Relaxed structures from a DFT study of SiCl3F adsorbed on Si-terminated TaSi2(10-12)

They can include metastable forms and reference structures, such as a clean host or a free molecule. Learned potentials proposed many of the starting structures, and made any amorphous part.

A slab (Cl3FSi61Ta27), relaxed in rev-vdW-DF2 with the first 45 atoms held:
92
Lattice="14.3049 0 0 -4.6427 10.6756 0 0 0 25" pbc="T T F"
Si 10.787 1.638 6
Si 6.519 2.264 6.038
Si -0.298 5.197 6
Si 9.74 5.822 6.038
Si 2.923 8.755 6
Si -1.344 9.381 6.038
Si 13.721 0.529 6.488
Si 2.636 4.087 6.488
Si 5.857 7.646 6.488
Ta 8.317 0.564 6.88
Si 4.068 1.101 6.86
Ta 11.538 4.123 6.88
Si 7.289 4.66 6.86
Ta 0.454 7.681 6.88
Si 10.509 8.218 6.86
Ta 0.257 3.004 7.31
Ta 3.478 6.563 7.31
Ta 6.698 10.121 7.31
Ta 1.67 0.107 7.74
Ta 4.891 3.665 7.74
Ta 8.112 7.224 7.74
Si 9.069 3.049 7.759
Si -2.015 6.607 7.759
Si 1.205 10.166 7.759
Si 12.182 1.921 8.132
Si 1.098 5.48 8.132
Si 4.319 9.038 8.132
Si 6.761 2.045 8.581
Si 2.493 2.671 8.62
Si 9.981 5.604 8.581
Si 5.714 6.229 8.62
Si -1.103 9.162 8.581
Si 8.935 9.788 8.62
Si 9.695 0.936 9.069
Si -1.389 4.494 9.069
Si 1.831 8.053 9.069
Si 0.042 1.508 9.442
Si 3.263 5.067 9.442
Si 6.483 8.625 9.442
Ta 4.291 0.971 9.461
Ta 7.512 4.53 9.461
Ta 10.733 8.088 9.461
Ta 10.536 3.411 9.891
Ta -0.548 6.97 9.891
Ta 2.672 10.528 9.891
Ta 11.949 0.514 10.302
Si 5.046 3.441 10.312
Ta 0.865 4.073 10.3
Si 8.267 7.001 10.312
Ta 4.086 7.632 10.302
Si -2.817 10.559 10.312
Si 8.179 2.326 10.698
Si 11.399 5.885 10.698
Si 0.315 9.443 10.697
Si 12.777 3.084 11.174
Si 1.693 6.641 11.171
Si 4.914 10.201 11.175
Si 2.702 2.46 11.258
Si 5.923 6.018 11.258
Si 9.144 9.576 11.259
Si 5.648 1.36 11.714
Si 8.869 4.919 11.715
Si -2.215 8.477 11.715
Ta 0.288 1.411 12.021
Ta 3.509 4.97 12.021
Ta 6.73 8.528 12.023
Si 10.404 1.926 12.211
Si -0.682 5.485 12.212
Si 2.54 9.044 12.21
Ta 3.324 0.231 12.387
Ta 6.544 3.789 12.387
Ta 9.766 7.347 12.387
Ta 7.913 0.915 12.84
Ta 11.134 4.473 12.84
Ta 0.05 8.032 12.84
Si 12.213 0.265 12.945
Si 1.126 3.826 12.936
Si 4.347 7.381 12.944
Si 4.156 2.667 13.239
Si 7.375 6.226 13.24
Si -3.708 9.786 13.24
Si 12.765 2.645 13.576
Si 8.866 3.314 13.62
Si 1.684 6.208 13.573
Si -2.217 6.873 13.623
Si 4.897 9.759 13.577
Si 1.002 10.432 13.622
Cl 1.018 1.793 16.471
F 0.092 4.589 16.452
Cl 3.029 4.449 16.618
Si 1.214 3.698 17.142
Cl 0.958 3.787 19.149

A slab (Cl3FSi61Ta27), relaxed in rev-vdW-DF2 with the first 45 atoms held:
92
Lattice="14.3049 0 0 -4.6427 10.6756 0 0 0 25" pbc="T T F"
Si 10.787 1.638 6
Si 6.519 2.264 6.038
Si -0.298 5.197 6
Si 9.74 5.822 6.038
Si 2.923 8.755 6
Si -1.344 9.381 6.038
Si 13.721 0.529 6.488
Si 2.636 4.087 6.488
Si 5.857 7.646 6.488
Ta 8.317 0.564 6.88
Si 4.068 1.101 6.86
Ta 11.538 4.123 6.88
Si 7.289 4.66 6.86
Ta 0.454 7.681 6.88
Si 10.509 8.218 6.86
Ta 0.257 3.004 7.31
Ta 3.478 6.563 7.31
Ta 6.698 10.121 7.31
Ta 1.67 0.107 7.74
Ta 4.891 3.665 7.74
Ta 8.112 7.224 7.74
Si 9.069 3.049 7.759
Si -2.015 6.607 7.759
Si 1.205 10.166 7.759
Si 12.182 1.921 8.132
Si 1.098 5.48 8.132
Si 4.319 9.038 8.132
Si 6.761 2.045 8.581
Si 2.493 2.671 8.62
Si 9.981 5.604 8.581
Si 5.714 6.229 8.62
Si -1.103 9.162 8.581
Si 8.935 9.788 8.62
Si 9.695 0.936 9.069
Si -1.389 4.494 9.069
Si 1.831 8.053 9.069
Si 0.042 1.508 9.442
Si 3.263 5.067 9.442
Si 6.483 8.625 9.442
Ta 4.291 0.971 9.461
Ta 7.512 4.53 9.461
Ta 10.733 8.088 9.461
Ta 10.536 3.411 9.891
Ta -0.548 6.97 9.891
Ta 2.672 10.528 9.891
Ta 11.949 0.514 10.302
Si 5.047 3.441 10.312
Ta 0.865 4.073 10.3
Si 8.268 7.001 10.312
Ta 4.086 7.632 10.302
Si -2.817 10.559 10.312
Si 8.179 2.326 10.698
Si 11.399 5.884 10.697
Si 0.315 9.442 10.697
Si 12.777 3.083 11.173
Si 1.693 6.64 11.17
Si 4.914 10.201 11.175
Si 2.701 2.46 11.26
Si 5.923 6.018 11.259
Si 9.144 9.577 11.261
Si 5.649 1.359 11.713
Si 8.869 4.919 11.714
Si -2.215 8.477 11.714
Ta 0.288 1.411 12.021
Ta 3.509 4.969 12.021
Ta 6.729 8.528 12.023
Si 10.404 1.926 12.211
Si -0.682 5.484 12.212
Si 2.539 9.044 12.21
Ta 3.324 0.23 12.386
Ta 6.544 3.789 12.387
Ta 9.765 7.347 12.388
Ta 7.913 0.915 12.84
Ta 11.134 4.473 12.84
Ta 0.05 8.032 12.84
Si 12.211 0.266 12.944
Si 1.124 3.828 12.938
Si 4.347 7.382 12.944
Si 4.159 2.667 13.239
Si 7.375 6.226 13.24
Si -3.707 9.786 13.241
Si 12.768 2.647 13.575
Si 8.867 3.314 13.621
Si 1.691 6.215 13.571
Si -2.218 6.874 13.622
Si 4.899 9.761 13.577
Si 1.001 10.432 13.622
Cl 1.313 1.827 16.421
Cl 3.159 4.598 16.604
Cl -0.17 4.803 16.684
Si 1.443 3.692 17.212
F 1.478 3.57 18.793

A slab (Cl3FSi61Ta27), relaxed in rev-vdW-DF2 with the first 45 atoms held:
92
Lattice="14.3049 0 0 -4.6427 10.6756 0 0 0 25" pbc="T T F"
Si 10.787 1.638 6
Si 6.519 2.264 6.038
Si -0.298 5.197 6
Si 9.74 5.822 6.038
Si 2.923 8.755 6
Si -1.344 9.381 6.038
Si 13.721 0.529 6.488
Si 2.636 4.087 6.488
Si 5.857 7.646 6.488
Ta 8.317 0.564 6.88
Si 4.068 1.101 6.86
Ta 11.538 4.123 6.88
Si 7.289 4.66 6.86
Ta 0.454 7.681 6.88
Si 10.509 8.218 6.86
Ta 0.257 3.004 7.31
Ta 3.478 6.563 7.31
Ta 6.698 10.121 7.31
Ta 1.67 0.107 7.74
Ta 4.891 3.665 7.74
Ta 8.112 7.224 7.74
Si 9.069 3.049 7.759
Si -2.015 6.607 7.759
Si 1.205 10.166 7.759
Si 12.182 1.921 8.132
Si 1.098 5.48 8.132
Si 4.319 9.038 8.132
Si 6.761 2.045 8.581
Si 2.493 2.671 8.62
Si 9.981 5.604 8.581
Si 5.714 6.229 8.62
Si -1.103 9.162 8.581
Si 8.935 9.788 8.62
Si 9.695 0.936 9.069
Si -1.389 4.494 9.069
Si 1.831 8.053 9.069
Si 0.042 1.508 9.442
Si 3.263 5.067 9.442
Si 6.483 8.625 9.442
Ta 4.291 0.971 9.461
Ta 7.512 4.53 9.461
Ta 10.733 8.088 9.461
Ta 10.536 3.411 9.891
Ta -0.548 6.97 9.891
Ta 2.672 10.528 9.891
Ta 11.949 0.514 10.302
Si 5.047 3.442 10.312
Ta 0.865 4.073 10.3
Si 8.268 7.001 10.312
Ta 4.086 7.632 10.302
Si -2.817 10.559 10.312
Si 8.179 2.326 10.698
Si 11.4 5.884 10.698
Si 0.315 9.442 10.697
Si 12.777 3.083 11.174
Si 1.693 6.641 11.172
Si 4.914 10.201 11.175
Si 2.701 2.459 11.259
Si 5.923 6.018 11.259
Si 9.143 9.576 11.26
Si 5.649 1.36 11.713
Si 8.869 4.918 11.714
Si -2.215 8.477 11.714
Ta 0.288 1.411 12.021
Ta 3.509 4.969 12.021
Ta 6.729 8.528 12.023
Si 10.404 1.926 12.211
Si -0.682 5.485 12.211
Si 2.539 9.044 12.211
Ta 3.324 0.231 12.386
Ta 6.544 3.789 12.387
Ta 9.766 7.347 12.387
Ta 7.913 0.915 12.84
Ta 11.134 4.473 12.84
Ta 0.05 8.032 12.84
Si 12.212 0.266 12.944
Si 1.125 3.826 12.936
Si 4.347 7.381 12.944
Si 4.157 2.667 13.239
Si 7.375 6.226 13.24
Si -3.707 9.785 13.24
Si 12.769 2.649 13.577
Si 8.866 3.314 13.621
Si 1.684 6.208 13.573
Si -2.217 6.873 13.623
Si 4.898 9.76 13.577
Si 1.001 10.432 13.622
Cl 1.168 1.742 16.433
F 0.13 4.497 16.479
Cl 3.07 4.476 16.629
Si 1.291 3.639 17.144
Cl 1.043 3.674 19.154

A slab (Cl3FSi61Ta27), relaxed in rev-vdW-DF2 with the first 45 atoms held:
92
Lattice="14.3049 0 0 -4.6427 10.6756 0 0 0 25" pbc="T T F"
Si 10.787 1.638 6
Si 6.519 2.264 6.038
Si -0.298 5.197 6
Si 9.74 5.822 6.038
Si 2.923 8.755 6
Si -1.344 9.381 6.038
Si 13.721 0.529 6.488
Si 2.636 4.087 6.488
Si 5.857 7.646 6.488
Ta 8.317 0.564 6.88
Si 4.068 1.101 6.86
Ta 11.538 4.123 6.88
Si 7.289 4.66 6.86
Ta 0.454 7.681 6.88
Si 10.509 8.218 6.86
Ta 0.257 3.004 7.31
Ta 3.478 6.563 7.31
Ta 6.698 10.121 7.31
Ta 1.67 0.107 7.74
Ta 4.891 3.665 7.74
Ta 8.112 7.224 7.74
Si 9.069 3.049 7.759
Si -2.015 6.607 7.759
Si 1.205 10.166 7.759
Si 12.182 1.921 8.132
Si 1.098 5.48 8.132
Si 4.319 9.038 8.132
Si 6.761 2.045 8.581
Si 2.493 2.671 8.62
Si 9.981 5.604 8.581
Si 5.714 6.229 8.62
Si -1.103 9.162 8.581
Si 8.935 9.788 8.62
Si 9.695 0.936 9.069
Si -1.389 4.494 9.069
Si 1.831 8.053 9.069
Si 0.042 1.508 9.442
Si 3.263 5.067 9.442
Si 6.483 8.625 9.442
Ta 4.291 0.971 9.461
Ta 7.512 4.53 9.461
Ta 10.733 8.088 9.461
Ta 10.536 3.411 9.891
Ta -0.548 6.97 9.891
Ta 2.672 10.528 9.891
Ta 11.949 0.515 10.3
Si 5.047 3.442 10.312
Ta 0.865 4.073 10.302
Si 8.267 7 10.312
Ta 4.086 7.631 10.302
Si -2.817 10.558 10.312
Si 8.179 2.326 10.697
Si 11.399 5.884 10.697
Si 0.316 9.443 10.698
Si 12.777 3.082 11.17
Si 1.693 6.643 11.175
Si 4.913 10.2 11.173
Si 2.702 2.459 11.259
Si 5.923 6.018 11.261
Si 9.142 9.577 11.26
Si 5.648 1.36 11.714
Si 8.869 4.919 11.714
Si -2.214 8.476 11.713
Ta 0.288 1.411 12.021
Ta 3.508 4.969 12.023
Ta 6.729 8.528 12.021
Si 10.403 1.926 12.212
Si -0.681 5.486 12.211
Si 2.54 9.043 12.211
Ta 3.324 0.23 12.387
Ta 6.545 3.789 12.388
Ta 9.766 7.347 12.386
Ta 7.913 0.915 12.84
Ta 11.134 4.474 12.84
Ta 0.05 8.032 12.84
Si 12.208 0.27 12.937
Si 1.126 3.823 12.944
Si 4.348 7.383 12.944
Si 4.154 2.668 13.24
Si 7.377 6.228 13.241
Si -3.704 9.784 13.238
Si 12.776 2.657 13.571
Si 8.866 3.316 13.622
Si 1.678 6.202 13.577
Si -2.22 6.874 13.622
Si 4.905 9.764 13.576
Si 1.003 10.432 13.621
Cl 7.828 8.959 16.414
Cl -0.037 1.085 16.606
Cl 10.937 1.233 16.687
Si 12.569 0.147 17.21
F 12.607 0.021 18.791

A slab (Cl3FSi61Ta27), relaxed in rev-vdW-DF2 with the first 45 atoms held:
92
Lattice="14.3049 0 0 -4.6427 10.6756 0 0 0 25" pbc="T T F"
Si 10.787 1.638 6
Si 6.519 2.264 6.038
Si -0.298 5.197 6
Si 9.74 5.822 6.038
Si 2.923 8.755 6
Si -1.344 9.381 6.038
Si 13.721 0.529 6.488
Si 2.636 4.087 6.488
Si 5.857 7.646 6.488
Ta 8.317 0.564 6.88
Si 4.068 1.101 6.86
Ta 11.538 4.123 6.88
Si 7.289 4.66 6.86
Ta 0.454 7.681 6.88
Si 10.509 8.218 6.86
Ta 0.257 3.004 7.31
Ta 3.478 6.563 7.31
Ta 6.698 10.121 7.31
Ta 1.67 0.107 7.74
Ta 4.891 3.665 7.74
Ta 8.112 7.224 7.74
Si 9.069 3.049 7.759
Si -2.015 6.607 7.759
Si 1.205 10.166 7.759
Si 12.182 1.921 8.132
Si 1.098 5.48 8.132
Si 4.319 9.038 8.132
Si 6.761 2.045 8.581
Si 2.493 2.671 8.62
Si 9.981 5.604 8.581
Si 5.714 6.229 8.62
Si -1.103 9.162 8.581
Si 8.935 9.788 8.62
Si 9.695 0.936 9.069
Si -1.389 4.494 9.069
Si 1.831 8.053 9.069
Si 0.042 1.508 9.442
Si 3.263 5.067 9.442
Si 6.483 8.625 9.442
Ta 4.291 0.971 9.461
Ta 7.512 4.53 9.461
Ta 10.733 8.088 9.461
Ta 10.536 3.411 9.891
Ta -0.548 6.97 9.891
Ta 2.672 10.528 9.891
Ta 11.949 0.514 10.3
Si 5.047 3.442 10.312
Ta 0.865 4.073 10.302
Si 8.267 7 10.312
Ta 4.086 7.631 10.302
Si -2.817 10.559 10.312
Si 8.179 2.326 10.698
Si 11.399 5.884 10.697
Si 0.315 9.443 10.698
Si 12.777 3.082 11.171
Si 1.693 6.643 11.175
Si 4.913 10.2 11.173
Si 2.702 2.459 11.259
Si 5.923 6.018 11.26
Si 9.143 9.577 11.259
Si 5.648 1.36 11.714
Si 8.869 4.918 11.715
Si -2.215 8.477 11.714
Ta 0.288 1.411 12.021
Ta 3.509 4.969 12.023
Ta 6.729 8.528 12.021
Si 10.402 1.926 12.211
Si -0.681 5.485 12.21
Si 2.54 9.043 12.21
Ta 3.323 0.23 12.387
Ta 6.545 3.789 12.387
Ta 9.765 7.347 12.387
Ta 7.913 0.914 12.84
Ta 11.134 4.473 12.84
Ta 0.049 8.032 12.84
Si 12.21 0.267 12.936
Si 1.125 3.822 12.944
Si 4.349 7.381 12.945
Si 4.155 2.668 13.239
Si 7.377 6.227 13.24
Si -3.708 9.784 13.241
Si 12.769 2.649 13.573
Si 8.867 3.314 13.623
Si 1.677 6.201 13.577
Si -2.219 6.873 13.622
Si 4.9 9.761 13.575
Si 1.003 10.431 13.62
F 11.028 0.957 16.395
Cl 7.397 8.866 16.462
Cl -0.348 0.908 16.678
Si 12.148 0.103 17.132
Cl 11.807 0.189 19.127
